Relaxed structures: Fm-3m TaC(100) on Fm-3m YSb(100)

2 cells of TaC(100) on 1 of YSb(100), with [010] along [011]; the film is strained by −1.7% and −1.7% in the plane and +0.6% along its normal. The learned potential PET-MAD placed the film on the substrate, for up to three pairs of terminations. DFT then relaxed up to 6 Å on each side of the interface, with the rest of the substrate held and the rest of the film rigid, and the same atoms of each slab alone.

The interface (12 C, 4 Sb, 12 Ta and 4 Y atoms), relaxed in r2SCAN+rVV10:
32
Lattice="4.3787 0 0 0 4.3787 0 0 0 38.4" pbc="T T F"
Sb 4.376 0.008 7.44
Y 2.186 2.198 7.689
Y 0.001 0.006 10.598
Sb 2.188 2.196 10.678
Sb 0.031 0.004 13.728
Y 2.212 2.193 13.728
Sb 2.319 2.188 16.867
Y 0.178 4.377 16.858
C 0.354 4.372 19.484
Ta 0.38 2.183 19.748
C 2.559 2.183 19.731
Ta 2.543 4.372 19.757
C 0.365 2.183 21.871
Ta 0.361 4.372 21.931
C 2.553 4.372 21.869
Ta 2.555 2.183 21.954
Ta 0.369 2.182 24.108
Ta 2.555 4.372 24.106
C 2.559 2.182 24.194
C 0.368 4.372 24.171
C 0.368 2.182 26.401
Ta 2.558 2.182 26.401
Ta 0.368 4.371 26.401
C 2.558 4.371 26.401
Ta 0.367 2.183 28.582
Ta 2.556 4.372 28.582
C 2.554 2.183 28.66
C 0.365 4.372 28.66
Ta 2.56 2.186 30.729
Ta 0.371 4.375 30.729
C 0.371 2.185 30.968
C 2.56 4.374 30.968

The strained slab of Fm-3m TaC(100) alone (12 C and 12 Ta atoms), relaxed in r2SCAN+rVV10:
24
Lattice="4.3787 0 0 0 4.3787 0 0 0 25.6" pbc="T T F"
C 2.594 2.176 7.104
C 0.404 4.365 7.104
Ta 0.404 2.176 7.31
Ta 2.594 4.366 7.31
C 0.405 2.175 9.389
C 2.591 4.366 9.389
Ta 2.594 2.177 9.466
Ta 0.402 4.365 9.466
Ta 0.406 2.179 11.62
Ta 2.593 4.367 11.62
C 2.595 2.178 11.692
C 0.404 4.368 11.692
C 0.405 2.176 13.919
Ta 2.594 2.176 13.919
Ta 0.405 4.366 13.919
C 2.594 4.366 13.919
Ta 0.403 2.177 16.099
Ta 2.592 4.367 16.099
C 2.591 2.177 16.178
C 0.402 4.366 16.178
Ta 2.597 2.18 18.246
Ta 0.407 4.37 18.246
C 0.407 2.179 18.485
C 2.596 4.369 18.485
